Relaxed surfaces of MnO (P63mc)

Miller indices refer to the conventional cell with roughly a = 3.4 Å, c = 5.4 Å. A slab's termination, or an adsorbate's site, needn't be the most stable one. Unless it was free, the lattice is the bulk crystal's, which may come from another functional.

A (10-10) slab (12 Mn and 12 O atoms), relaxed in r2SCAN+U:
24
Lattice="3.4117 0 0 0 5.4303 0 0 0 29.6417" pbc="T T F"
O 0 2.058 7.219
Mn 0 0.177 7.503
Mn 1.706 2.715 8.005
O 1.706 4.77 8.154
O 1.706 2.042 10.012
Mn 1.706 0.008 10.137
Mn 0 2.696 10.927
O 0 4.754 11.028
O 0 2.039 12.878
Mn 0 5.419 12.973
Mn 1.706 2.7 13.803
O 1.706 4.754 13.896
O 1.706 2.039 15.746
Mn 1.706 5.415 15.838
Mn 0 2.704 16.668
O 0 4.754 16.764
O 0 2.039 18.613
Mn 0 5.411 18.715
Mn 1.706 2.723 19.505
O 1.706 4.757 19.629
O 1.706 2.055 21.488
Mn 1.706 5.43 21.637
Mn 0 2.892 22.139
O 0 4.773 22.422

A (11-20) slab (16 Mn and 16 O atoms), relaxed in r2SCAN+U:
32
Lattice="5.4303 0 0 0 5.7387 0 0 0 26.221" pbc="T T F"
O 4.75 1.97 7.174
O 2.035 3.768 7.174
Mn 2.808 1.969 7.321
Mn 0.093 3.77 7.321
Mn 5.419 1.011 8.796
Mn 2.704 4.727 8.796
O 2.043 0.926 8.863
O 4.758 4.813 8.863
O 4.772 1.935 10.539
O 2.057 3.804 10.539
Mn 2.718 1.862 10.575
Mn 0.003 3.876 10.575
Mn 0 1.013 12.244
Mn 2.715 4.725 12.244
O 2.054 0.928 12.267
O 4.769 4.811 12.267
Mn 2.715 1.856 13.978
O 4.769 1.942 13.954
O 2.054 3.797 13.954
Mn 0 3.883 13.978
Mn 0.003 1.007 15.646
Mn 2.718 4.732 15.646
O 2.057 0.934 15.682
O 4.772 4.804 15.682
Mn 2.704 1.858 17.425
O 4.759 1.944 17.358
O 2.043 3.795 17.358
Mn 5.419 3.881 17.425
Mn 0.094 0.9 18.9
Mn 2.809 4.838 18.9
O 2.036 0.899 19.047
O 4.751 4.84 19.047

A (21-30) slab (20 Mn and 20 O atoms), relaxed in r2SCAN+U:
40
Lattice="5.4303 0 0 0 8.9158 0 0 0 24.6151" pbc="T T F"
O 4.718 7.501 7.232
Mn 2.801 7.269 7.33
O 1.989 5.528 7.621
Mn 0.083 5.819 7.76
Mn 2.824 1.625 8.437
O 4.746 1.796 8.36
O 2.048 8.704 8.566
Mn 5.412 8.86 8.57
Mn 2.717 4.828 9.369
O 4.765 4.945 9.43
O 2.057 2.932 9.738
Mn 0.003 3.035 9.771
Mn 2.722 7.993 10.423
O 4.771 8.102 10.445
O 2.051 6.115 10.851
Mn 5.428 6.222 10.906
Mn 2.729 2.251 11.569
O 4.776 2.336 11.608
O 2.058 0.34 11.892
Mn 5.429 0.423 11.938
Mn 2.714 5.437 12.677
O 4.773 5.519 12.724
O 2.06 3.523 13.007
Mn 0.014 3.609 13.046
Mn 2.713 8.553 13.709
O 4.766 8.66 13.765
O 2.056 6.673 14.171
Mn 0.007 6.782 14.192
Mn 2.718 2.825 14.844
O 4.772 2.928 14.877
O 2.05 0.915 15.185
Mn 0.002 1.031 15.247
Mn 2.697 5.915 16.045
O 4.763 6.071 16.049
Mn 0.109 4.235 16.178
O 2.031 4.063 16.255
Mn 2.798 0.041 16.855
O 4.704 0.331 16.994
Mn 0.086 7.506 17.285
O 2.003 7.274 17.383

A (0001) slab (12 Mn and 12 O atoms, net moment 0.2 μB), relaxed in r2SCAN+U with the first 8 atoms held:
24
Lattice="3.4117 0 0 0 5.7387 0 0 0 28.5174" pbc="T T F"
O 1.706 0.927 12.57
O 0 3.797 12.57
Mn 0 1.856 13.232
Mn 1.706 4.725 13.232
O 0 1.942 15.285
O 1.706 4.812 15.285
Mn 1.706 1.014 15.947
Mn 0 3.883 15.947
O 1.706 0.981 7.526
O 0 3.85 7.526
Mn 0 1.898 7.799
Mn 1.706 4.767 7.799
O 0 1.93 9.937
O 1.706 4.8 9.937
Mn 1.706 1.007 10.481
Mn 0 3.876 10.481
O 1.706 0.917 18.032
O 0 3.795 18.045
Mn 0 1.848 18.625
Mn 1.706 4.727 18.651
O 0 1.887 20.731
O 1.706 4.784 20.775
Mn 0 3.815 21.313
Mn 1.706 0.976 21.406
